Relaxed structures: P3121 BaZnO2(01-12) on Pm-3m BaSnO3(100)

1 cell of BaZnO2(01-12) on 4 of BaSnO3(100), with [2-1-10] along [011]; the film is strained by −0.5% and −4.1% in the plane and +2.3% along its normal. The learned potential PET-MAD placed the film on the substrate, for up to three pairs of terminations. DFT then relaxed up to 6 Å on each side of the interface, with the rest of the substrate held and the rest of the film rigid, and the same atoms of each slab alone.

The interface (41 Ba, 102 O, 20 Sn and 21 Zn atoms), relaxed in r2SCAN+rVV10:
184
Lattice="4.1233 4.1233 0 -8.2465 8.2465 0 0 0 53.76" pbc="T T F"
O 2.059 2.06 7.219
O -2.065 6.183 7.219
O 2.059 6.183 7.219
O -2.065 10.307 7.219
Ba -4.122 4.122 7.343
Ba 0.001 4.122 7.343
Ba -8.245 8.245 7.343
Ba -4.122 8.245 7.343
O 0 2.06 9.28
Sn 2.06 2.059 9.258
O -2.061 4.122 9.28
O 2.062 4.122 9.28
O -4.123 6.183 9.28
Sn -2.063 6.183 9.258
O 0 6.183 9.28
Sn 2.061 6.183 9.258
O -6.184 8.245 9.28
O -2.061 8.245 9.28
O -4.123 10.306 9.28
Sn -2.063 10.306 9.258
O -2.063 2.062 11.329
O 2.061 2.062 11.329
O -6.186 6.185 11.329
O -2.063 6.185 11.329
Ba -0.003 4.12 11.358
Ba 4.121 4.12 11.358
Ba -4.126 8.244 11.358
Ba -0.002 8.244 11.358
Sn -2.062 2.062 13.392
O 0 2.062 13.392
Sn 2.062 2.062 13.392
O -2.062 4.123 13.392
O 2.062 4.123 13.392
Sn -6.185 6.185 13.392
O -4.123 6.185 13.392
Sn -2.062 6.185 13.392
O 0 6.185 13.392
O -6.185 8.246 13.392
O -2.062 8.246 13.392
O -4.123 10.308 13.392
Ba 0 0 15.454
O -2.062 2.062 15.454
O 2.062 2.062 15.454
Ba -4.123 4.123 15.454
Ba 0 4.123 15.454
O -6.185 6.185 15.454
O -2.062 6.185 15.454
Ba -4.123 8.246 15.454
Sn -2.062 2.062 17.516
O 0 2.062 17.516
Sn 2.062 2.062 17.516
O -2.062 4.123 17.516
O 2.062 4.123 17.516
Sn -6.185 6.185 17.516
O -4.123 6.185 17.516
Sn -2.062 6.185 17.516
O 0 6.185 17.516
O -6.185 8.246 17.516
O -2.062 8.246 17.516
O -4.123 10.308 17.516
Ba 0 0 19.577
O -2.062 2.062 19.577
O 2.062 2.062 19.577
Ba -4.123 4.123 19.577
Ba 0 4.123 19.577
O -6.185 6.185 19.577
O -2.062 6.185 19.577
Ba -4.123 8.246 19.577
Sn -2.057 2.065 21.642
O -0.01 2.057 21.634
Sn 2.049 2.065 21.645
O -2.028 4.109 21.58
Sn -6.187 6.197 21.624
O -4.113 6.157 21.597
Sn -2.054 6.17 21.627
O 0.009 6.201 21.649
O -6.186 8.263 21.576
O 2.04 4.132 21.689
O -2.066 8.239 21.686
O -4.134 10.323 21.666
Ba -4.104 4.141 23.648
O -6.097 6.345 23.637
O 1.943 2.07 23.727
Ba 0.022 4.099 23.742
O -2.04 5.951 23.676
Ba -4.163 8.255 23.678
Ba 0.002 0.001 23.766
O -2.068 2.14 23.756
O -2.012 8.244 25.258
O -4.133 10.233 25.495
Sn -2.07 6.278 25.674
Sn -2.088 10.247 25.654
Sn -2.093 2.11 25.806
O -0.004 6.016 25.823
O -4.096 6.192 25.826
O -6.273 8.207 25.847
Sn -6.143 10.252 25.783
O -0.022 2.199 25.902
O 2.295 4.163 25.906
O -2.129 4.143 26.22
O -2.063 9.919 27.625
O -1.835 6.788 27.682
O 2.173 2.223 27.831
Zn 2.792 4.035 27.855
Zn -0.235 5.871 27.993
O 1.644 5.796 28.067
Ba -3.704 5.081 28.327
Zn -2.743 8.407 28.342
Ba -0.237 2.828 28.514
Ba -6.161 8.062 28.575
O 3.766 4.286 29.513
O -3.793 7.586 29.585
O -1.051 5.007 29.746
O -1.539 9.51 30.415
Ba 1.55 4.859 31.053
Zn -4.782 6.865 31.139
Zn 0.499 0.9 31.235
O 0.089 2.734 31.21
Ba -1.413 7.21 31.249
Ba -3.961 10.075 31.202
Zn -1.454 3.955 31.384
O -6.016 8.437 31.361
O -2.972 3.07 32.157
O -3.631 7.278 32.592
O 3.502 4.287 32.718
O -0.749 4.902 33.017
Zn 0.198 6.348 33.821
O -3.41 10.144 33.889
Ba -0.495 2.486 34.039
Ba -5.957 8.077 33.98
Zn -2.846 8.366 34.048
Ba -3.135 5.269 34.117
O -1.061 7.821 34.226
Zn -4.883 11.415 34.27
O 1.9 2.245 35.066
O 1.34 6.485 35.362
O -3.934 7.6 35.578
O -8.184 8.214 35.877
Zn 1.009 1.414 36.681
O -2.6 5.21 36.749
Ba -1.023 7.266 36.84
Zn -2.036 3.432 36.908
Ba -3.808 9.921 36.899
Ba 1.799 4.459 36.977
O -0.25 2.887 37.086
Zn -4.073 6.481 37.13
O -5.536 5.558 37.926
O -6.096 9.798 38.221
O 1 6.789 38.438
O -3.25 7.404 38.737
Zn -2.304 8.85 39.541
O 2.334 4.399 39.609
Ba -0.212 2.333 39.7
Ba -2.997 4.987 39.759
Ba -5.637 7.771 39.837
Zn -5.348 10.868 39.768
O -3.563 10.323 39.946
Zn 0.861 5.67 39.99
O -0.602 4.747 40.786
O -1.162 8.987 41.081
O 1.823 1.872 41.28
O -2.444 2.47 41.565
Zn -1.491 3.874 42.419
Ba -0.766 6.949 42.526
O -5.096 7.735 42.463
Ba 1.956 4.143 42.626
Zn -4.55 5.96 42.645
Ba -3.556 9.843 42.583
O -2.788 5.325 42.804
Zn -6.579 9.025 42.853
O -8.073 8.121 43.526
O -0.473 3.919 44.044
O -1.465 9.322 44.227
O -5.752 9.99 44.429
Zn 0.475 5.264 45.157
O -0.348 6.877 45.165
Zn -4.818 11.372 45.333
Ba -2.799 4.733 45.353
Zn -1.982 7.965 45.383
O 2.124 4.651 45.471
Ba -5.514 7.546 45.518
Ba 0.163 1.887 45.776
O -3.203 6.978 46.229
O -7.679 7.816 46.545

The strained slab of P3121 BaZnO2(01-12) alone (21 Ba, 42 O and 21 Zn atoms), relaxed in r2SCAN+rVV10:
84
Lattice="4.1233 4.1233 0 -8.2465 8.2465 0 0 0 33.6" pbc="T T F"
O -5.907 6.051 7.177
O 1.495 2.271 7.482
Ba -3.573 5.656 7.919
O -0.806 7.622 8.245
Ba -6.169 8.21 8.22
Zn 2.502 3.489 8.315
Ba -0.74 2.686 8.364
Zn -2.351 8.914 8.398
O 1.41 5.117 8.536
Zn -0.191 5.966 8.526
O -3.734 7.94 9.274
O 3.844 4.019 9.482
O -1.536 5.013 9.645
O -5.639 5.655 10.19
O -0.16 2.695 10.911
Zn -4.7 7.131 10.863
Zn 0.48 0.934 11.071
Ba -1.334 7.426 11.082
Ba -3.9 10.178 11.14
Ba 1.463 4.727 11.176
Zn -1.614 4.003 11.285
O -5.992 8.623 11.253
O -3.016 3.043 12.128
O -3.598 7.31 12.425
O 3.498 4.297 12.615
O -0.753 4.912 12.913
Zn 0.194 6.358 13.718
O -3.414 10.154 13.785
Ba -0.499 2.495 13.936
Ba -5.961 8.087 13.877
Zn -2.85 8.376 13.944
Ba -3.139 5.279 14.014
O -1.065 7.831 14.123
Zn -4.887 11.425 14.167
O 1.896 2.255 14.963
O 1.336 6.495 15.258
O -3.938 7.61 15.475
O -8.188 8.224 15.773
Zn 1.005 1.424 16.578
O -2.604 5.22 16.645
Ba -1.027 7.276 16.737
Zn -2.039 3.442 16.805
Ba -3.812 9.931 16.796
Ba 1.795 4.468 16.874
O -0.254 2.897 16.983
Zn -4.077 6.491 17.027
O -5.54 5.567 17.823
O -6.1 9.807 18.118
O 0.996 6.799 18.334
O -3.254 7.413 18.633
Zn -2.308 8.859 19.438
O 2.33 4.409 19.505
Ba -0.216 2.342 19.597
Ba -3.001 4.997 19.656
Ba -5.641 7.781 19.734
Zn -5.352 10.877 19.664
O -3.567 10.332 19.843
Zn 0.857 5.68 19.887
O -0.606 4.757 20.683
O -1.166 8.997 20.978
O 1.819 1.881 21.176
O -2.448 2.48 21.462
Zn -1.495 3.883 22.316
Ba -0.77 6.959 22.423
O -5.1 7.745 22.359
Ba 1.953 4.153 22.523
Zn -4.554 5.969 22.542
Ba -3.559 9.853 22.479
O -2.792 5.335 22.701
Zn -6.583 9.034 22.75
O -8.077 8.131 23.422
O -0.477 3.929 23.941
O -1.469 9.332 24.124
O -5.756 10 24.325
Zn 0.471 5.274 25.053
O -0.351 6.886 25.061
Ba -2.803 4.743 25.249
Zn -4.822 11.381 25.23
Zn -1.986 7.975 25.279
O 2.12 4.66 25.368
Ba -5.518 7.556 25.414
Ba 0.159 1.897 25.673
O -3.207 6.987 26.125
O -7.683 7.825 26.442

The interface (41 Ba, 102 O, 20 Sn and 21 Zn atoms), relaxed in r2SCAN+rVV10:
184
Lattice="4.1233 4.1233 0 -8.2465 8.2465 0 0 0 53.76" pbc="T T F"
O -0.001 2.059 7.164
Sn 2.06 2.06 7.183
O -2.059 4.122 7.164
O 2.064 4.122 7.164
O -4.124 6.182 7.164
Sn -2.063 6.184 7.183
O -0.001 6.182 7.164
Sn 2.06 6.184 7.183
O -6.182 8.245 7.164
O -2.059 8.245 7.164
O -4.124 10.306 7.164
Sn -2.063 10.307 7.183
O 2.062 2.061 9.209
Ba -0.002 4.12 9.156
O -2.062 6.184 9.209
O 2.062 6.184 9.209
Ba -4.125 8.243 9.156
Ba -0.002 8.243 9.156
O -2.062 10.307 9.209
Ba -4.125 12.366 9.156
O 0.001 2.061 11.265
O -2.059 4.122 11.266
O 2.064 4.122 11.266
O -4.122 6.184 11.265
Sn -2.061 6.183 11.271
O 0.001 6.184 11.265
Sn 2.062 6.183 11.271
O -6.183 8.245 11.266
O -2.059 8.245 11.266
Sn -6.184 10.306 11.271
O -4.123 10.308 11.265
Sn -2.061 10.306 11.271
Ba 0 0 13.326
O -2.062 2.062 13.326
O 2.062 2.062 13.326
Ba -4.123 4.123 13.326
Ba 0 4.123 13.326
O -6.185 6.185 13.326
O -2.062 6.185 13.326
Ba -4.123 8.246 13.326
Sn -2.062 2.062 15.387
O 0 2.062 15.387
Sn 2.062 2.062 15.387
O -2.062 4.123 15.387
O 2.062 4.123 15.387
Sn -6.185 6.185 15.387
O -4.123 6.185 15.387
Sn -2.062 6.185 15.387
O 0 6.185 15.387
O -6.185 8.246 15.387
O -2.062 8.246 15.387
O -4.123 10.308 15.387
Ba 0 0 17.449
O -2.062 2.062 17.449
O 2.062 2.062 17.449
Ba -4.123 4.123 17.449
Ba 0 4.123 17.449
O -6.185 6.185 17.449
O -2.062 6.185 17.449
Ba -4.123 8.246 17.449
Sn -2.062 2.062 19.511
O 0 2.062 19.511
Sn 2.062 2.062 19.511
O -2.062 4.123 19.511
O 2.062 4.123 19.511
Sn -6.185 6.185 19.511
O -4.123 6.185 19.511
Sn -2.062 6.185 19.511
O 0 6.185 19.511
O -6.185 8.246 19.511
O -2.062 8.246 19.511
O -4.123 10.308 19.511
Ba -0.01 4.123 21.545
Ba -4.123 8.239 21.549
Ba -0.011 8.247 21.541
Ba -8.226 8.256 21.539
O -2.072 2.115 21.572
O -6.12 6.174 21.584
O -2.096 6.181 21.58
O -6.203 10.271 21.553
O 2.066 4.139 23.469
O -4.093 10.321 23.473
O 0.022 2.059 23.606
O -2.103 4.133 23.635
O -0.048 6.176 23.603
Sn 2.047 6.168 23.635
Sn -6.129 10.346 23.61
O -4.132 6.182 23.701
Sn -2.086 6.177 23.668
O -2.106 8.215 23.65
O -6.157 8.253 23.652
Sn -2.081 10.294 23.673
Ba 0.094 0.128 25.503
Ba 0.008 4.035 25.497
Ba -0.005 8.193 25.482
Ba -4.207 8.242 25.582
O -5.96 10.448 25.629
O 2.013 6.106 25.666
O -2.177 10.252 25.741
O -2.088 6.226 25.929
Zn -2.752 5.795 27.837
O 0.424 3.675 27.875
O -7.219 8.888 27.945
O -3.799 4.264 27.994
O -4.209 7.354 28.311
Ba -5.361 11.119 28.416
Ba 0.731 6.014 28.536
Zn -6.009 7.644 28.466
Ba -2.01 8.684 28.596
Zn 0.006 2.126 28.725
O -1.769 6.049 29.529
O 2.905 5.237 29.666
O -2.932 10.775 29.86
O 1.139 2.908 30.548
Ba -4.093 6.449 31.079
Zn 1.902 4.512 31.182
O -1.533 8.556 31.236
Ba -1.33 3.594 31.303
Zn -1.033 6.746 31.265
O 0.718 6.09 31.436
Ba -7.087 8.856 31.391
Zn -3.078 9.731 31.514
O -4.54 8.772 32.263
O 3.044 4.805 32.688
O -2.171 5.942 32.797
O -6.422 6.557 33.096
Zn -5.475 8.003 33.901
O -0.837 3.552 33.968
Zn -0.273 1.774 34.127
Ba 0.74 5.609 34.06
Ba -2.045 8.264 34.118
Ba -4.685 11.047 34.197
O -6.734 9.476 34.306
Zn -2.31 4.823 34.35
O -3.774 3.9 35.146
O -4.333 8.14 35.441
O 2.763 5.131 35.657
O -1.488 5.746 35.956
Zn -0.541 7.192 36.761
O -4.15 10.988 36.828
Ba -6.696 8.921 36.919
Ba -1.234 3.33 36.978
Zn -3.586 9.21 36.987
Ba -3.874 6.113 37.057
Zn 2.624 4.012 37.21
O -1.8 8.665 37.166
O 1.161 3.089 38.006
O 0.601 7.329 38.301
O -4.673 8.444 38.517
O -0.677 0.812 38.816
Zn 0.27 2.258 39.621
O -3.339 6.054 39.688
Zn -2.775 4.276 39.847
Ba -1.762 8.111 39.779
Ba -4.547 10.765 39.839
Ba 1.06 5.303 39.917
O -0.989 3.731 40.026
Zn -4.812 7.325 40.07
O -6.275 6.402 40.866
O 1.412 2.395 41.161
O 0.273 7.65 41.359
O -3.994 8.248 41.645
O 1.6 5.266 42.542
Zn -3.041 9.652 42.499
Ba -6.439 8.604 42.605
Ba -0.982 3.251 42.662
Zn 2.147 3.491 42.725
Ba -3.717 5.798 42.706
Zn 0.118 6.556 42.932
O -4.338 11.104 42.884
O -1.377 5.652 43.605
O -2.023 9.697 44.124
O 1.108 2.73 44.306
O -3.179 3.398 44.508
Zn -5.198 6.919 45.236
O -6.021 8.531 45.244
Zn -2.245 4.78 45.413
Ba -4.349 10.511 45.432
Zn 0.592 1.373 45.462
Ba 1.183 5.077 45.597
O -3.549 6.305 45.551
Ba -1.387 7.665 45.856
O 3.494 4.509 46.308
O -0.983 5.347 46.625
